Relaxed structures: amorphous Sb28Si14Se58

A learned potential made each cell by melting and quenching, and DFT then relaxed it at 0 K.

A cell of the glass, with its volume free (28 Sb, 58 Se and 14 Si atoms), relaxed in r2SCAN+rVV10:
100
Lattice="14.6307 0 0 0 14.6307 0 0 0 14.6307" pbc="T T T"
Sb 13.312 13.07 0.149
Se 4.257 13.176 0.628
Si 9.565 4.301 0.663
Sb 3.381 2.399 0.945
Se 11.533 3.382 1.405
Se 0.64 14.518 1.448
Se 7.82 3.001 1.475
Si 12.859 5.261 1.616
Se 8.962 6.315 1.572
Sb 3.628 9.591 1.676
Se 8.635 14.184 1.688
Se 0.289 4.318 1.794
Sb 1.11 8.178 1.783
Si 10.203 12.567 1.91
Sb 5.094 0.459 2.232
Se 14.296 10.317 2.329
Se 5.193 5.446 2.448
Se 12.232 13.537 2.444
Si 7.437 4.932 2.584
Sb 2.044 12.744 2.969
Se 6.969 8.622 3.351
Se 12.561 6.543 3.456
Se 9.616 11.124 3.578
Se 3.362 0.01 4.143
Sb 0.282 5.547 4.129
Si 6.011 6.709 4.182
Sb 8.428 0.113 4.295
Se 10.079 2.174 4.257
Si 14.425 10.527 4.642
Se 4.689 11.403 4.768
Se 7.613 5.198 4.872
Se 3.101 3.729 5.024
Si 5.781 9.445 5.109
Se 0.456 12.681 5.071
Sb 10.584 12.926 5.217
Se 13.738 3.65 5.424
Se 1.259 8.92 5.351
Se 12.397 10.174 5.537
Se 4.508 7.576 5.618
Sb 1.16 2.141 5.857
Si 10.493 2.135 6.471
Se 7.246 10.001 6.746
Se 12.366 0.903 7.069
Sb 5.667 12.068 7.131
Se 5.364 1.847 7.195
Si 3.78 3.52 7.238
Se 8.653 1.079 7.362
Se 10.738 4.141 7.451
Se 9.624 12.036 7.479
Sb 0.858 8.819 7.957
Sb 7.06 3.635 8.057
Se 14.186 6.506 8.077
Sb 12.949 10.157 8.111
Se 1.835 2.988 8.254
Se 4.861 5.179 8.308
Se 3.086 14.234 8.542
Se 4.054 10.64 8.59
Sb 12.762 2.99 8.819
Se 9.694 7.746 8.761
Sb 14.128 12.792 8.92
Sb 10.14 14.167 8.93
Sb 7.171 7.947 9.3
Si 3.148 12.371 9.806
Si 13.657 6.701 10.289
Sb 4.77 0.661 10.378
Sb 10.548 9.594 10.426
Se 7.965 13.857 10.423
Se 11.76 5.455 10.537
Se 0.062 1.151 10.561
Se 7.066 3.255 10.645
Se 1.136 11.603 10.567
Se 11.199 1.962 10.692
Se 7.797 10.278 10.74
Se 2.839 8.036 10.943
Se 12.349 12.886 10.86
Se 13.387 8.816 10.964
Si 12.824 0.455 11.461
Se 4.405 12.951 11.618
Se 3.168 2.355 11.658
Se 0.472 5.469 11.66
Se 6.87 6.923 11.768
Sb 8.391 1.344 11.892
Sb 4.432 9.513 12.36
Si 8.014 8.754 12.484
Si 1.749 7.079 12.646
Se 10.217 8.305 12.661
Sb 12.196 4.355 12.92
Se 9.549 4.386 13.049
Se 6.234 0.8 13.309
Sb 5.052 3.139 13.307
Sb 8.411 11.999 13.274
Se 12.37 0.62 13.704
Se 0.516 8.771 13.824
Sb 2.369 10.788 14.005
Sb 2.476 0.112 14.067
Se 2.95 5.967 14.196
Se 12.492 6.538 14.418
Se 7.258 9.867 14.354
Sb 4.956 7.696 14.525
Se 10.622 11.424 14.609

A cell of the glass, with its volume free (28 Sb, 58 Se and 14 Si atoms), relaxed in r2SCAN+rVV10:
100
Lattice="14.5826 0 0 0 14.5826 0 0 0 14.5826" pbc="T T T"
Sb 2.883 7.452 0.023
Sb 7.36 12.077 0.043
Se 12.96 4.199 0.146
Se 13.941 7.845 0.102
Se 2.567 4.889 0.527
Se 9.873 11.676 0.649
Se 8.576 7.235 1.299
Si 2.962 0.131 1.437
Se 0.69 0.493 1.518
Sb 9.548 0.783 1.563
Se 4.374 1.907 1.631
Sb 9.59 4.839 1.616
Sb 14.261 5.841 1.736
Sb 11.755 8.672 1.755
Se 4.681 7.927 1.893
Se 7.438 14.055 2.044
Se 7.367 3.441 2.091
Se 12.963 10.904 2.546
Se 6.825 10.47 2.579
Se 1.376 9.102 2.683
Sb 3.188 4.007 2.947
Se 3.705 13.159 2.931
Se 11.388 14.102 3.037
Sb 9.007 11.755 3.185
Sb 5.828 5.184 3.415
Se 12.392 6.775 3.381
Sb 7.907 8.09 3.701
Se 10.163 9.382 4.001
Si 14.499 10.218 4.026
Sb 3.476 8.571 4.105
Sb 5.015 0.315 4.382
Se 10.355 2.824 4.419
Se 14.192 3.366 4.381
Se 9.359 5.879 4.634
Si 10.734 0.624 4.88
Se 2.952 6.195 4.952
Se 0.796 12.068 5.07
Se 2.92 1.713 5.232
Se 8.623 14.448 5.51
Si 12.285 2.996 5.636
Se 6.251 3.828 5.644
Sb 14.502 5.448 5.91
Se 13.815 9.07 5.926
Si 7.949 5.218 6.237
Se 12.323 0.862 6.524
Se 7.812 10.964 6.478
Sb 4.957 13.212 6.822
Si 0.589 10.672 6.854
Se 12.21 4.774 7.017
Se 11.204 11.999 6.966
Si 9.091 12.801 7.058
Sb 9.976 9.652 7.178
Sb 2.532 0.094 7.289
Se 7.381 7.184 7.343
Se 2.596 9.832 7.583
Sb 3.588 4.1 7.65
Sb 6.692 0.646 7.99
Se 8.908 4.043 7.964
Se 0.943 4.06 8.041
Se 14.423 11.625 8.792
Si 8.506 6.053 8.995
Se 8.503 13.667 9.071
Sb 3.162 1.827 9.532
Se 3.789 6.008 9.507
Se 10.671 6.569 9.544
Si 1.828 10.788 9.518
Sb 1.255 6.37 9.647
Se 9.143 9.955 9.651
Se 12.988 0.226 10.261
Se 5.384 0.667 10.278
Se 3.119 12.399 10.484
Sb 6.548 3.468 10.624
Se 7.111 6.13 10.749
Si 10.562 8.534 10.668
Se 12.785 9.002 10.882
Se 5.884 10.008 10.935
Se 12.42 3.727 10.95
Se 1.962 9.22 11.191
Si 3.83 10.563 11.681
Se 10.926 12.214 11.759
Si 13.224 1.858 11.858
Se 8.788 2.796 12.057
Se 1.068 5.465 12.05
Si 12.537 13.719 12.212
Se 0.831 1.926 12.567
Sb 13.053 5.751 12.637
Se 7.408 13.801 12.572
Se 9.845 8.607 12.844
Se 4.772 6.963 12.869
Sb 4.953 2.981 12.978
Sb 11.914 10.202 13.086
Se 14.404 12.727 13.126
Sb 8.856 5.167 13.315
Sb 6.301 9.311 13.422
Se 11.955 0.91 13.541
Se 3.136 14.014 13.837
Si 0.934 0.04 13.853
Sb 7.323 1.419 13.876
Se 4.042 10.588 13.948
Sb 6.157 5.093 14.481

A cell of the glass, with its volume free (28 Sb, 58 Se and 14 Si atoms), relaxed in r2SCAN+rVV10:
100
Lattice="14.531 0 0 0 14.531 0 0 0 14.531" pbc="T T T"
Si 6.637 7.666 0.321
Si 14.118 8.798 0.322
Sb 4.495 2.488 0.552
Se 14.09 6.548 0.588
Sb 13.575 12.219 0.624
Se 10.807 0.576 1.004
Sb 8.832 2.307 0.951
Se 4.501 7.981 1.149
Se 1.385 13.239 1.245
Se 9.211 12.112 1.312
Si 7.464 10.647 1.415
Se 2.647 4.204 1.456
Se 14.145 1.922 1.62
Si 7.458 13.531 1.671
Se 11.303 4.17 1.794
Se 5.742 12.034 2.007
Se 8.044 7.058 2.055
Se 13.97 10.092 2.163
Se 4.045 0.513 2.281
Si 11.994 2.036 2.275
Se 6.177 3.38 2.598
Si 0.253 -0.001 2.764
Sb 4.18 5.6 3.003
Si 7.75 9.067 3.12
Se 11.372 7.281 3.365
Si 5.738 1.348 3.531
Se 12.918 13.444 3.472
Se 7.72 0.152 3.623
Se 2.254 7.351 3.677
Se 5.861 8.687 4.32
Sb 11.087 4.742 4.376
Se 9.38 10.108 4.368
Se 11.421 1.832 4.515
Se 1.288 0.819 4.625
Sb 13.915 4.71 4.603
Sb 14.103 7.557 5.013
Si 10.496 8.275 5.185
Sb 13.343 11.338 5.32
Se 3.262 4.441 5.416
Se 2.979 10.404 5.547
Se 5.164 1.224 5.759
Sb 13.52 0.799 5.941
Se 6.985 4.53 5.852
Sb 5.616 10.712 5.97
Sb 3.174 7.22 6.113
Se 11.084 12.314 6.119
Si 5.101 3.421 6.406
Se 12.268 8.901 6.538
Se 9.236 6.995 6.562
Sb 14.521 3.366 7.027
Sb 8.564 0.64 7.148
Se 0.912 7.317 7.301
Se 0.115 12.323 7.364
Si 2.205 11.376 7.475
Sb 8.686 3.549 7.572
Se 5.914 9.149 7.993
Sb 8.556 9.196 7.952
Se 3.635 13.045 8.107
Se 10.864 0.622 8.407
Se 4.555 3.403 8.598
Se 12.514 3.905 8.668
Sb 11.344 12.557 8.748
Se 6.801 0.452 9.128
Sb 12.279 7.194 9.317
Se 2.323 9.96 9.261
Se 8.848 12.084 9.289
Sb 6.856 3.236 9.822
Se 6.622 6.128 9.866
Se 1.389 3.874 10.075
Se 11.171 9.428 10.127
Si 3.421 11.819 10.075
Se 13.878 0.831 10.362
Si 13.793 3.123 10.406
Se 10.269 5.909 10.42
Sb 8.802 8.07 10.617
Se 5.48 11.397 10.869
Sb 2.713 0.749 11.06
Sb 10.007 1.606 11.198
Se 14.144 7.111 11.209
Sb 8.027 13.817 11.17
Se 1.943 12.824 11.514
Si 5.454 6.05 11.808
Se 4.187 7.928 11.757
Se 11.475 12.629 12.008
Se 5.092 0.473 12.105
Se 4.358 4.086 12.144
Sb 13.588 11.055 12.315
Sb 12.354 0.507 12.571
Se 13.155 3.67 12.552
Sb 1.617 4.19 12.641
Sb 12.431 6.386 12.955
Se 9.213 3.242 13.112
Sb 5.207 12.61 13.157
Se 1.866 1.682 13.41
Se 7.054 5.922 13.502
Se 12.176 9.283 13.691
Sb 2.748 7.236 13.791
Se 1.515 9.525 13.777
Se 7.261 9.646 13.897
Se 7.25 0.433 14.465

A cell of the glass, with its volume free (28 Sb, 58 Se and 14 Si atoms), relaxed in r2SCAN+rVV10:
100
Lattice="14.5357 0 0 0 14.5357 0 0 0 14.5357" pbc="T T T"
Se 10.238 2.909 0.09
Se 3.42 14.472 0.127
Se 1.028 5.982 0.34
Si 12.758 12.528 0.323
Sb 9.745 0.318 0.355
Si 1.086 3.72 0.614
Se 10.147 6.754 0.628
Se 4.259 10.822 0.616
Se 7.082 13.04 0.726
Se 7.945 9.629 0.857
Se 12.229 14.521 1.234
Sb 5.583 0.589 1.41
Si 13.669 9.213 1.412
Se 12.132 10.839 1.808
Se 2.866 3.192 1.95
Se 13.806 3.294 1.887
Si 8.533 7.764 1.931
Se 1.311 9.685 1.892
Sb 2.874 12.828 2.167
Se 6.905 6.239 2.409
Sb 4.746 7.711 2.399
Sb 5.999 10.352 2.531
Si 11.133 6.773 2.704
Se 13.318 7.387 2.744
Sb 8.653 0.424 3.196
Se 9.484 12.308 3.198
Se 0.712 0.089 3.356
Se 7.594 2.976 3.591
Se 11.09 4.706 3.561
Se 4.793 13.884 3.564
Sb 1.025 2.675 3.71
Se 9.779 8.232 3.829
Si 1.576 9.755 4.19
Se 10.73 1.27 4.539
Se 3.576 10.687 4.493
Sb 12.1 13.565 4.681
Se 1.359 7.648 5.046
Se 14.495 11.11 5.146
Se 3.839 4.747 5.167
Sb 8.574 11.687 5.444
Sb 3.866 7.317 5.651
Sb 1.584 13.742 5.749
Sb 6.628 2.476 5.848
Sb 10.756 5.371 6.06
Se 3.183 1.434 6.246
Sb 7.372 14.175 6.428
Sb 12.634 7.759 6.526
Se 12.576 3.547 6.656
Se 10.828 12.414 6.687
Sb 13.664 0.101 6.961
Sb 2.609 3.855 7.274
Se 10.292 8.723 7.421
Sb 9.829 0.836 7.486
Se 6.888 6.59 7.538
Se 8.515 3.149 7.607
Sb 0.021 10.266 7.665
Se 3.097 6.97 8.15
Se 3.13 12.633 8.268
Se 14.024 6.56 8.376
Sb 4.81 0.124 8.452
Si 12.886 4.599 8.642
Se 6.406 10.034 8.596
Sb 13.014 12.379 8.624
Si 5.04 5.963 8.785
Se 4.665 3.736 8.93
Si 7.032 7.979 9.378
Se 10.889 5.12 9.55
Si 10.269 9.341 9.59
Se 13.951 3.007 9.977
Se 9.561 11.503 9.965
Se 9.809 0.68 10.265
Si 7.279 11.291 10.321
Si 2.441 13.396 10.335
Se 6.385 13.375 10.415
Sb 7.59 1.908 10.456
Se 12.295 9.073 10.596
Se 3.437 0.841 10.679
Se 8.872 7.909 10.703
Se 0.211 13.824 10.683
Se 5.634 6.851 10.78
Se 1.502 5.744 11.15
Sb 11.119 3.379 11.529
Se 8.502 4.301 11.522
Se 2.834 11.55 11.626
Si 14.532 4.201 11.903
Sb 0.205 11.559 12.075
Se 6.81 10.389 12.352
Se 11.734 12.235 12.827
Se 12.699 5.069 12.904
Se 3.024 8.356 13.035
Sb 11.369 9.601 12.993
Se 6.973 1.357 13.058
Se 1.12 2.605 13.137
Si 2.498 6.176 13.156
Sb 5.389 12.463 13.296
Se 4.418 5.054 13.688
Se 13.74 8.76 13.697
Sb 7.817 3.606 13.995
Sb 5.265 7.53 14.11
Se 0.455 12.667 14.41

A cell of the glass, with its volume free (28 Sb, 58 Se and 14 Si atoms), relaxed in r2SCAN+rVV10:
100
Lattice="14.5204 0 0 0 14.5204 0 0 0 14.5204" pbc="T T T"
Sb 6.061 0.152 0.036
Se 9.126 4.035 0.063
Sb 3.47 6.849 0.178
Si 9.144 1.776 0.43
Se 11.391 1.407 0.749
Sb 13.855 11.774 0.655
Se 7.217 12.203 1.187
Se 1.256 7.885 1.296
Se 12.392 9.828 1.556
Se 4.249 2.307 1.732
Sb 4.881 11.208 1.999
Se 7.782 1.234 2.127
Se 7.696 7.021 2.228
Se 1.384 11.238 2.228
Si 2.078 13.446 2.182
Sb 6.869 4.537 2.489
Se 11.422 13.198 2.679
Se 0.528 0.314 2.945
Sb 10.126 7.041 3.083
Se 9.209 10.146 3.105
Se 1.197 3.959 3.235
Se 4.573 5.673 3.212
Si 11.342 11.011 3.216
Se 4.135 13.376 3.219
Si 3.559 3.656 3.464
Se 10.146 4.425 3.879
Sb 9.754 0.352 4.228
Se 13.368 6.647 4.181
Se 12.701 2.178 4.584
Se 7.713 13.306 4.74
Si 0.749 5.625 4.88
Se 2.316 7.232 4.892
Sb 0.165 8.892 4.873
Sb 7.874 4.774 5.208
Se 6.549 9.14 5.244
Sb 13.659 12.943 5.151
Sb 0.912 2.161 5.275
Se 3.829 2.504 5.315
Si 8.775 9.551 5.281
Se 12.208 10.643 5.263
Se 10.035 7.675 5.642
Sb 11.872 4.125 6.007
Se 2.779 10.72 5.958
Se 7.943 2.315 6.052
Sb 1.705 13.014 6.701
Se 10.598 14.175 6.683
Se 0.54 4.42 6.775
Si 8.609 13.008 6.813
Se 5.249 6.331 6.994
Se 9.244 10.805 7.152
Se 14.369 8.611 7.438
Sb 5.409 11.94 7.528
Sb 7.009 8.157 7.652
Sb 9.956 2.501 7.759
Sb 2.438 8.963 7.888
Se 13.959 12.154 7.863
Se 13.501 1.378 8.351
Se 7.317 13.532 8.584
Se 8.981 4.929 8.757
Se 10.458 8.29 8.993
Se 5.514 9.819 9.018
Se 2.571 1.798 9.1
Si 4.942 5.613 9.111
Sb 3.202 12.792 9.293
Si 13.243 13.816 9.287
Se 2.723 5.786 9.428
Se 12.664 5.328 9.47
Se 5.62 3.464 9.552
Si 10.592 6.166 9.791
Se 2.083 10.571 9.942
Si 0.539 1.533 10.039
Se 11.196 13.303 10.033
Sb 14.092 7.23 10.505
Se 6.249 6.817 10.605
Sb 12.144 9.41 10.64
Sb 2.872 3.623 11
Se 0.238 13.974 11.012
Sb 11.085 2.367 11.383
Sb 7.247 4.507 11.365
Sb 8.373 9.405 11.438
Se 0.286 3.191 11.531
Se 10.079 6.064 12.044
Se 8.963 11.812 12.395
Sb 11.646 14.463 12.432
Se 2.765 8.129 12.508
Se 5.4 12.68 12.563
Se 4.591 1.764 12.764
Sb 10.638 8.461 12.932
Se 0.004 10.405 13.043
Se 8.251 0.658 13.133
Se 13.82 6.677 13.062
Se 6.638 9.21 13.483
Si 7.071 11.409 13.564
Se 5.773 5.078 13.732
Si 0.799 8.301 13.653
Sb 11.627 3.67 13.89
Sb 3.373 11.575 13.957
Si 4.254 3.437 14.227
Se 2.257 4.565 14.174
Se 2.335 13.896 14.467

A cell of the glass, with its volume free (28 Sb, 58 Se and 14 Si atoms), relaxed in r2SCAN+rVV10:
100
Lattice="14.5484 0 0 0 14.5484 0 0 0 14.5484" pbc="T T T"
Sb 13.418 10.176 0.031
Sb 2.456 0.942 0.054
Sb 2.311 4.569 0.249
Se 6.259 9.628 0.324
Se 4.666 6.419 0.397
Se 0.525 2.544 0.746
Si 4.24 8.545 0.659
Se 0.73 6.508 0.821
Se 1.678 13.172 0.94
Si 11.379 6.522 1.101
Se 9.104 6.934 1.077
Se 8.197 13.455 1.085
Se 12.038 4.362 1.198
Sb 12.973 12.725 1.194
Se 4.458 1.84 1.549
Sb 11.06 10.569 1.635
Se 9.629 2.055 2.475
Se 3.203 9.444 2.494
Sb 13.934 5.338 2.742
Se 12.463 7.507 2.861
Sb 7.946 0.249 3.299
Se 13.581 11.804 3.592
Sb 1.54 12.752 3.556
Se 3.519 5.801 3.83
Sb 12.703 0.212 3.924
Sb 6.034 5.068 3.91
Sb 5.303 8.866 3.917
Sb 3.611 1.981 3.994
Se 6.639 11.167 4.144
Se 0.719 0.606 4.191
Se 9.712 5.116 4.244
Se 4.345 13.99 4.207
Se 9.717 13.176 4.405
Si 10.238 2.882 4.51
Se 8.859 8.412 4.539
Se 12.489 2.804 4.686
Se 5.915 2.708 4.939
Se 0.837 7.701 5.257
Si 8.701 6.473 5.771
Se 9.106 1.867 6.247
Se 4.215 9.566 6.173
Se 1.428 3.925 6.337
Se 6.57 5.955 6.313
Sb 2.693 6.2 6.289
Si 6.074 10.922 6.318
Si 10.127 14.323 6.323
Se 11.17 10.433 6.444
Si 3.839 13.684 6.427
Se 12.398 14.255 6.507
Si 9.313 9.171 6.647
Se 1.91 12.519 6.802
Se 12.558 5.301 6.984
Sb 13.67 7.755 7.272
Se 3.472 1.157 7.36
Se 5.661 12.82 7.505
Sb 0.97 0.355 7.686
Se 9.738 7.148 7.69
Se 7.564 10.013 7.838
Si 14.485 4.595 7.912
Se 9.295 13.45 8.236
Sb 11.422 11.971 8.567
Se 0.297 10.239 8.715
Sb 11.629 2.578 8.782
Se 0.687 6.504 8.988
Se 14.196 2.899 9.404
Se 4.156 3.586 9.456
Sb 2.791 10.45 9.585
Sb 7.904 4.761 9.745
Se 7.67 2.166 10.045
Se 11.819 8.4 10.137
Sb 0.02 13.468 10.21
Sb 10.741 4.841 10.435
Se 11.397 0.661 10.503
Se 4.617 0.109 10.674
Si 5.52 2.222 10.71
Sb 10.288 10.442 10.781
Se 4.736 6.837 10.964
Sb 13.981 9.48 11.071
Se 5.778 11.078 11.246
Si 3.909 4.727 11.428
Se 2.01 12.178 11.365
Sb 2.506 8.083 11.495
Se 8.465 7.749 11.933
Se 8.209 13.612 11.92
Si 5.964 13.299 11.951
Se 0.292 0.551 12.224
Se 1.783 4.714 12.173
Sb 12.547 11.692 12.206
Sb 12.555 1.813 12.524
Sb 7.81 5.269 12.639
Se 5.212 3.307 12.744
Se 10.085 3.914 12.785
Si 5.085 10.903 13.422
Se 11.844 7.375 13.561
Se 2.995 9.79 13.586
Si 9.696 8.187 13.778
Sb 8.636 0.785 13.88
Se 4.972 13.083 14.009
Se 11.169 0.23 14.109
Se 9.47 10.441 14.114
